Relaxed point defects in Bi3VO7 (P-1)

Each is one defect in a periodic cell, named by the atoms that it adds and removes. Nearby atoms may have rearranged, and its site needn't be the most stable one. Unless it was free, the lattice is the bulk crystal's, which may come from another functional.

One interstitial C atom (Bi24CO56V8, charge +3, atomic moments summing to 0.8 μB), loosely relaxed in r2SCAN:
89
Lattice="5.5054 -8.5269 0.0891 5.9641 8.5668 0.0122 0.7191 2.1506 14.0241" pbc="T T T"
O 3.654 -2.468 0.741
O 9.638 -2.409 0.795
Bi 1.321 -1.099 0.796
Bi 7.315 -1.108 0.866
O 4.894 3.304 1.047
O 5.821 0.492 1.243
O 5.548 -7.842 1.302
O 4.744 -5.115 1.265
O 2.803 0.562 1.251
O 8.724 0.567 1.253
Bi 6.822 2.285 1.793
V 4.563 4.861 1.789
V 4.352 -3.575 1.898
Bi 6.748 -6.154 1.965
O 5.804 -2.898 2.555
O 5.989 5.288 2.646
O 7.77 -1.022 3.039
Bi 3.966 -0.099 2.988
O 3.289 4.651 2.953
O 1.866 -1.04 3.056
Bi 9.811 0.037 3.086
O 3.226 -3.774 3.186
O 5.886 1.889 3.738
O 5.67 -6.591 3.815
O 3.063 1.658 3.777
O 8.805 1.707 3.895
Bi 7.251 -2.599 4.341
Bi 7.487 5.905 4.379
Bi 4.314 3.086 4.803
Bi 10.063 3.08 4.989
O 3.084 -1.338 5.368
O 8.801 -1.264 5.421
O 5.826 -1.112 5.374
O 6.042 7.417 5.36
Bi 1.34 0.898 5.453
Bi 7.068 0.964 5.515
O 2.176 3.133 6.023
O 7.873 3.08 6.217
O 5.06 1.65 6.294
O 10.824 1.562 6.32
V 4.665 6.866 6.298
V 4.464 -1.667 6.361
O 4.786 5.226 6.405
O 4.633 -3.298 6.586
O 7.575 5.52 7.551
V 7.615 -4.706 7.728
O 7.612 -3.036 7.759
O 1.44 0.537 7.774
V 7.707 3.885 7.774
O 4.251 -0.868 7.927
O 7.101 0.554 7.882
O 9.982 -0.894 8.017
Bi 5.082 1.296 8.422
O 6.175 -5.234 8.607
Bi 10.947 1.324 8.563
O 3.442 3.255 8.571
O 6.342 3.336 8.76
O 9.098 3.552 8.778
Bi 8.056 -0.883 9.149
Bi 2.094 -0.948 9.161
Bi 4.915 -3.712 9.669
Bi 4.841 4.786 9.774
O 6.558 8.887 10.311
O 9.206 0.589 10.355
O 3.332 0.329 10.469
O 6.373 0.452 10.588
O 6.711 -3.554 11.041
Bi 8.498 2.53 10.985
O 10.518 3.24 11.008
Bi 2.218 2.115 11.094
O 6.52 5.57 11.105
O 4.327 3.312 11.16
O 9.314 5.907 11.189
O 9.11 -2.21 11.34
C 6.095 0.728 11.764
V 7.714 -2.765 12.213
Bi 10.742 -0.018 12.152
V 7.877 5.74 12.162
Bi 4.12 -0.591 12.468
O 6.496 1.545 12.588
O 9.358 1.671 12.835
O 6.585 10.134 12.824
O 6.889 -1.48 12.879
O 3.388 1.52 12.915
O 7.885 7.266 13.007
O 8.076 4.381 13.168
Bi 4.635 3.417 13.43
O 2.695 4.559 13.362
Bi 10.771 3.277 13.519

One interstitial C atom (Bi24CO56V8, charge +4), loosely relaxed in HSE06:
89
Lattice="5.5054 -8.5269 0.0891 5.9641 8.5668 0.0122 0.7191 2.1506 14.0241" pbc="T T T"
Bi 7.122 -1.57 0.225
O 9.438 -2.525 0.64
Bi 1.405 -1.07 0.589
O 4.4 -2.343 0.891
O 5.146 -5.019 1.076
O 5.707 -7.86 1.235
O 2.919 0.47 1.24
O 6.293 0.284 1.395
O 9.006 1.132 1.389
O 4.867 3.508 1.42
Bi 7.57 2.659 1.841
Bi 6.964 -6.197 1.923
V 4.429 -3.705 1.873
V 4.323 4.992 1.896
O 8.756 4.449 2.395
C 6.549 0.034 2.633
O 7.167 -1.057 2.917
O 5.559 5.741 2.864
O 8.4 -3.754 2.99
O 1.696 -1.051 3.037
Bi 10.159 0.357 3.025
Bi 3.703 -0.318 3.135
O 5.323 -3.375 3.307
O 6.184 0.897 3.491
O 5.568 -6.644 3.69
O 3.061 1.557 3.864
O 8.778 1.832 3.903
Bi 7.179 5.939 4.318
Bi 7.115 -2.674 4.53
Bi 4.174 3.035 4.951
Bi 10.002 3.197 5.016
O 3.025 -1.331 5.314
O 8.708 -1.202 5.359
O 5.973 7.416 5.379
O 5.778 -1.101 5.517
Bi 1.241 0.879 5.574
Bi 7.177 0.891 5.736
O 2.324 3.064 6.148
O 5.193 1.704 6.209
O 10.807 1.734 6.328
O 7.959 3.122 6.272
O 4.587 5.237 6.329
V 4.527 6.879 6.271
V 4.364 -1.646 6.376
O 4.521 -3.26 6.605
O 7.354 -3.064 7.644
O 7.489 5.5 7.674
V 7.55 -4.666 7.84
O 1.327 0.519 7.763
V 7.715 3.891 7.83
O 9.926 -0.888 7.92
O 4.158 -0.822 7.912
O 7.085 0.504 7.899
Bi 5.112 1.197 8.583
Bi 10.854 1.253 8.638
O 6.164 -5.25 8.743
O 6.387 3.268 8.798
O 3.369 3.578 8.784
O 9.087 3.583 8.837
Bi 2.115 -0.87 9.207
Bi 7.865 -0.88 9.324
Bi 4.757 -3.759 9.783
Bi 5.03 4.766 9.86
O 6.125 0.097 10.293
O 3.365 0.541 10.268
O 9.06 0.59 10.319
O 6.501 8.854 10.292
Bi 2.398 2.241 11.044
Bi 8.265 2.395 11.06
O 10.28 3.239 11.116
O 9.029 -2.47 11.239
O 4.444 3.24 11.17
O 9.174 6.063 11.16
O 6.465 -3.453 11.432
O 6.647 5.006 11.566
Bi 5.137 -0.18 12.161
Bi 5.454 8.43 12.186
V 7.739 -2.757 12.308
V 7.927 5.856 12.31
O 7.192 -1.172 12.815
O 7.362 7.392 12.782
O 6.304 1.49 12.857
O 3.447 1.621 12.86
O 6.559 10.114 12.889
O 9.178 1.768 12.978
Bi 4.873 3.229 13.37
Bi 10.791 3.377 13.443
O 2.771 4.669 13.424
O 8.573 4.972 13.653

One interstitial C atom (Bi24CO56V8, charge +3, atomic moments summing to 0.9 μB), loosely relaxed in HSE06:
89
Lattice="5.5054 -8.5269 0.0891 5.9641 8.5668 0.0122 0.7191 2.1506 14.0241" pbc="T T T"
Bi 7.111 -1.584 0.245
Bi 1.399 -1.06 0.544
O 9.388 -2.548 0.683
O 4.425 -2.335 0.913
O 5.191 -5.009 1.068
O 5.727 -7.842 1.241
O 2.925 0.467 1.237
O 6.305 0.279 1.407
O 9.016 1.132 1.4
O 4.802 3.462 1.401
Bi 7.567 2.648 1.841
Bi 6.991 -6.193 1.929
V 4.45 -3.715 1.878
V 4.305 4.952 1.918
O 8.776 4.413 2.377
C 6.551 0.017 2.652
O 7.157 -1.07 2.945
O 5.596 5.657 2.853
O 1.687 -1.071 3.026
Bi 10.186 0.358 3.022
O 8.435 -3.79 3.071
Bi 3.699 -0.349 3.12
O 5.307 -3.403 3.328
O 6.169 0.889 3.505
O 5.576 -6.629 3.69
O 3.055 1.526 3.842
O 8.797 1.806 3.917
Bi 7.172 5.937 4.33
Bi 7.111 -2.699 4.659
Bi 4.19 3.02 4.918
Bi 10.006 3.214 4.996
O 3.009 -1.286 5.32
O 8.69 -1.242 5.35
O 5.937 7.36 5.396
O 5.765 -1.115 5.519
Bi 1.292 0.942 5.581
Bi 7.186 0.888 5.723
O 2.357 2.966 6.089
O 5.208 1.684 6.201
O 10.854 1.811 6.348
O 7.946 3.125 6.251
O 4.539 5.151 6.336
V 4.503 6.806 6.275
V 4.337 -1.638 6.376
O 4.43 -3.259 6.584
O 7.253 -3.028 7.402
O 7.473 5.499 7.669
V 7.594 -4.609 7.8
O 1.369 0.582 7.787
V 7.719 3.892 7.814
O 9.886 -0.975 7.906
O 4.152 -0.824 7.914
O 7.102 0.519 7.889
Bi 5.118 1.206 8.556
Bi 10.918 1.374 8.636
O 6.121 -5.248 8.801
O 6.394 3.262 8.782
O 9.1 3.585 8.804
O 3.36 3.532 8.906
Bi 2.108 -0.843 9.23
Bi 7.877 -0.876 9.296
Bi 4.786 -3.782 9.763
Bi 5.009 4.756 9.821
O 6.129 0.115 10.281
O 3.387 0.568 10.256
O 9.047 0.582 10.33
O 6.515 8.885 10.316
Bi 2.476 2.334 10.962
Bi 8.23 2.372 11.074
O 10.234 3.253 11.124
O 8.999 -2.494 11.201
O 4.51 3.249 11.195
O 9.151 6.138 11.201
O 6.452 -3.482 11.47
O 6.656 5.045 11.577
Bi 5.123 -0.154 12.136
Bi 5.451 8.441 12.175
V 7.737 -2.759 12.309
V 7.917 5.89 12.34
O 7.197 -1.174 12.803
O 3.46 1.645 12.847
O 7.333 7.419 12.84
O 6.314 1.491 12.857
O 6.506 10.122 12.931
O 9.15 1.775 12.99
Bi 4.891 3.24 13.397
Bi 10.771 3.388 13.43
O 2.807 4.683 13.425
O 8.574 4.982 13.676

One interstitial C atom (Bi24CO56V8, charge +2), loosely relaxed in HSE06:
89
Lattice="5.5054 -8.5269 0.0891 5.9641 8.5668 0.0122 0.7191 2.1506 14.0241" pbc="T T T"
O 3.937 -2.382 0.766
O 9.604 -2.445 0.787
Bi 1.354 -1.043 0.794
Bi 7.305 -1.038 0.782
O 4.937 3.348 1.122
O 4.733 -5.122 1.248
O 2.848 0.584 1.237
O 5.868 0.565 1.228
O 5.591 -7.853 1.305
O 8.738 0.544 1.255
Bi 6.845 2.348 1.786
V 4.601 4.908 1.812
V 4.418 -3.591 1.917
Bi 6.693 -6.13 1.958
O 6.03 5.421 2.585
O 5.867 -3.122 2.68
O 7.744 -1.051 3.006
O 1.924 -1.014 3.043
Bi 3.969 -0.079 2.968
O 3.4 4.709 3.027
O 3.213 -3.75 3.114
Bi 9.737 -0.037 3.095
O 5.708 -6.535 3.84
O 3.098 1.653 3.792
O 5.922 1.973 3.762
O 8.836 1.663 3.92
Bi 7.308 -2.59 4.37
Bi 7.526 5.947 4.353
Bi 4.324 3.067 4.825
Bi 10.076 3.053 4.981
O 3.124 -1.34 5.353
O 8.864 -1.197 5.371
O 5.853 -1.113 5.355
O 6.08 7.427 5.376
Bi 1.344 0.94 5.493
Bi 7.054 0.998 5.525
O 2.152 3.118 6.057
O 7.858 3.081 6.226
V 4.501 -1.662 6.334
O 5.067 1.645 6.305
O 10.842 1.588 6.337
V 4.686 6.909 6.287
O 4.762 5.288 6.384
O 4.667 -3.275 6.533
O 7.571 5.489 7.556
O 7.603 -3.083 7.747
V 7.575 -4.724 7.752
O 1.461 0.547 7.791
V 7.701 3.877 7.778
O 4.311 -0.877 7.895
O 7.101 0.565 7.871
O 9.959 -0.879 7.994
Bi 5.123 1.275 8.44
O 6.125 -5.225 8.61
Bi 10.967 1.275 8.604
O 3.388 3.239 8.604
O 6.316 3.346 8.738
O 9.093 3.554 8.753
Bi 2.169 -0.936 9.166
Bi 8.044 -0.82 9.193
Bi 4.849 -3.771 9.721
Bi 4.803 4.753 9.758
O 9.191 0.628 10.26
O 6.558 8.754 10.308
O 3.391 0.35 10.418
O 6.454 0.613 10.608
O 6.723 -3.717 11.039
Bi 8.406 2.46 11.007
O 10.465 3.217 11.046
Bi 2.319 2.109 11.066
O 4.247 3.296 11.144
O 9.097 5.924 11.104
O 6.404 5.208 11.228
O 9.012 -2.235 11.311
C 6 0.787 11.782
V 7.653 -2.842 12.175
V 7.749 5.718 12.158
Bi 5.423 8.395 12.155
Bi 4.334 -0.543 12.528
O 6.46 1.676 12.544
O 6.7 -1.621 12.777
O 7.364 7.248 12.84
O 3.41 1.542 12.922
O 9.293 1.689 12.868
O 6.564 10.094 12.874
O 2.701 4.564 13.349
O 8.162 4.556 13.318
Bi 4.652 3.412 13.396
Bi 10.73 3.248 13.467

One interstitial C atom (Bi24CO56V8, charge +1, atomic moments summing to 0.9 μB), loosely relaxed in HSE06:
89
Lattice="5.5054 -8.5269 0.0891 5.9641 8.5668 0.0122 0.7191 2.1506 14.0241" pbc="T T T"
Bi 1.497 -1.085 0.52
Bi 7.286 -1.079 0.668
O 3.793 -2.551 0.783
O 3.751 3.429 0.758
O 9.375 -2.132 0.925
O 5.668 -7.944 1.245
O 4.733 -5.195 1.349
O 2.981 0.433 1.308
O 8.684 0.618 1.282
O 5.899 0.834 1.282
V 4.181 4.82 1.553
Bi 6.756 -6.199 1.845
V 4.391 -3.617 1.954
Bi 7.365 2.285 1.987
O 6 4.824 2.253
O 5.885 -3.046 2.592
Bi 4.482 0.233 2.942
O 6.991 6.706 2.909
O 7.667 -0.982 3.043
Bi 9.693 -0.237 3.052
O 3.402 4.782 3.223
C 6.589 5.532 3.152
O 3.274 -3.781 3.259
O 5.97 1.849 3.733
O 5.895 -6.486 3.819
O 8.924 1.643 3.773
O 3.24 1.739 3.769
Bi 7.336 -2.644 4.311
Bi 10.23 2.973 4.858
Bi 4.393 3.137 4.879
Bi 7.824 5.637 5.138
O 9.051 -1.287 5.284
O 3.166 -1.013 5.308
O 5.921 -0.978 5.395
Bi 1.483 0.956 5.572
O 6.316 7.269 5.637
Bi 7.069 0.971 5.654
O 2.285 3.099 6.159
O 7.715 3.253 6.201
O 4.439 -3.106 6.321
V 4.518 -1.465 6.296
O 10.89 1.52 6.296
O 5.127 1.637 6.312
V 4.779 6.876 6.359
O 4.805 5.261 6.631
O 7.374 -2.971 7.555
O 7.681 5.474 7.732
V 7.503 -4.581 7.788
O 1.462 0.619 7.817
O 4.393 -0.826 7.918
O 7.124 0.66 7.894
V 7.667 3.822 7.852
O 10.013 -0.803 7.963
O 6.069 -5.095 8.65
Bi 10.9 1.219 8.567
Bi 5.121 1.284 8.59
O 9.037 3.336 8.758
O 6.303 3.362 8.82
O 3.276 3.632 8.806
Bi 2.171 -0.833 9.255
Bi 7.84 -0.783 9.302
Bi 4.615 -3.693 9.693
Bi 4.913 4.886 9.862
O 3.332 0.616 10.284
O 9.11 0.618 10.328
O 6.396 8.576 10.259
O 6.253 0.289 10.366
O 6.257 -2.83 10.972
Bi 2.461 2.394 11.044
Bi 8.27 2.385 11.103
O 4.447 3.287 11.113
O 10.277 3.371 11.128
O 9.031 6.13 11.178
O 8.95 -2.418 11.305
O 6.49 5.09 11.516
V 7.479 -2.664 12.167
Bi 5.227 -0.125 12.243
Bi 5.387 8.411 12.163
V 7.8 5.84 12.338
O 3.451 1.706 12.833
O 6.54 10.099 12.793
O 6.271 1.595 12.931
O 9.239 1.74 12.916
O 7.075 -1.226 13.022
O 7.22 7.328 12.976
O 7.518 -4.079 13.1
Bi 4.958 3.272 13.418
Bi 10.807 3.296 13.484
O 8.359 4.788 13.547

One interstitial C atom (Bi24CO56V8), loosely relaxed in HSE06:
89
Lattice="5.5054 -8.5269 0.0891 5.9641 8.5668 0.0122 0.7191 2.1506 14.0241" pbc="T T T"
Bi 1.53 -1.118 0.558
Bi 7.322 -1.013 0.639
O 3.784 -2.599 0.735
O 3.845 3.324 0.813
O 9.435 -2.352 0.897
O 5.801 -7.91 1.299
O 8.837 0.531 1.304
O 5.974 0.821 1.262
O 4.889 -5.099 1.435
O 3.071 0.421 1.355
V 4.135 4.752 1.711
O 6.015 4.332 1.834
Bi 1.519 2.31 1.931
V 4.257 -3.628 1.991
Bi 7.371 2.384 1.994
O 6.544 6.387 2.767
C 5.814 5.209 2.885
O 8.382 -3.912 3.031
O 5.448 -2.847 2.958
Bi 4.561 0.228 3.017
O 8.856 4.553 3.034
O 7.651 -0.998 3.07
Bi 9.706 -0.281 3.159
O 3.234 1.745 3.741
O 5.958 1.924 3.742
O 5.952 -6.506 3.887
O 8.979 1.592 3.898
Bi 7.158 -2.573 4.384
Bi 7.413 5.552 4.611
Bi 10.245 3.014 4.874
Bi 4.39 3.198 4.879
O 3.156 -0.993 5.147
O 8.962 -1.275 5.345
O 5.848 -0.909 5.366
O 6.181 7.391 5.496
Bi 1.476 0.962 5.596
Bi 7.103 1.034 5.659
V 4.4 -1.452 6.212
O 2.286 3.126 6.202
O 7.85 3.211 6.208
O 4.462 -3.093 6.27
O 5.164 1.789 6.301
O 10.922 1.642 6.352
V 4.753 6.911 6.352
O 4.853 5.284 6.583
O 7.399 -2.943 7.584
O 7.694 5.518 7.718
V 7.54 -4.555 7.818
O 4.229 -0.733 7.822
V 7.73 3.885 7.82
O 1.44 0.611 7.851
O 7.097 0.609 7.872
O 10.046 -0.771 7.966
Bi 5.134 1.297 8.596
Bi 10.918 1.269 8.621
O 6.12 -5.083 8.692
O 6.364 3.374 8.783
O 9.087 3.42 8.779
O 3.33 3.66 8.822
Bi 2.194 -0.807 9.27
Bi 7.865 -0.771 9.318
Bi 4.668 -3.665 9.707
Bi 4.988 4.875 9.868
O 6.248 0.277 10.344
O 3.381 0.635 10.286
O 9.119 0.661 10.328
O 6.437 8.676 10.313
O 6.357 -2.784 10.931
Bi 2.531 2.417 11.097
Bi 8.392 2.464 11.134
O 4.52 3.287 11.128
O 10.382 3.383 11.131
O 9.132 6.107 11.22
O 9.029 -2.395 11.314
O 6.555 5.167 11.543
V 7.551 -2.661 12.155
Bi 5.449 8.404 12.209
Bi 5.274 -0.118 12.259
V 7.88 5.877 12.366
O 3.493 1.7 12.88
O 9.318 1.748 12.931
O 7.356 7.415 12.933
O 6.589 10.073 12.926
O 7.574 -4.107 13.034
O 7.121 -1.237 13.022
O 6.337 1.573 12.98
Bi 5.026 3.293 13.524
O 8.39 4.838 13.612
Bi 10.964 3.301 13.656
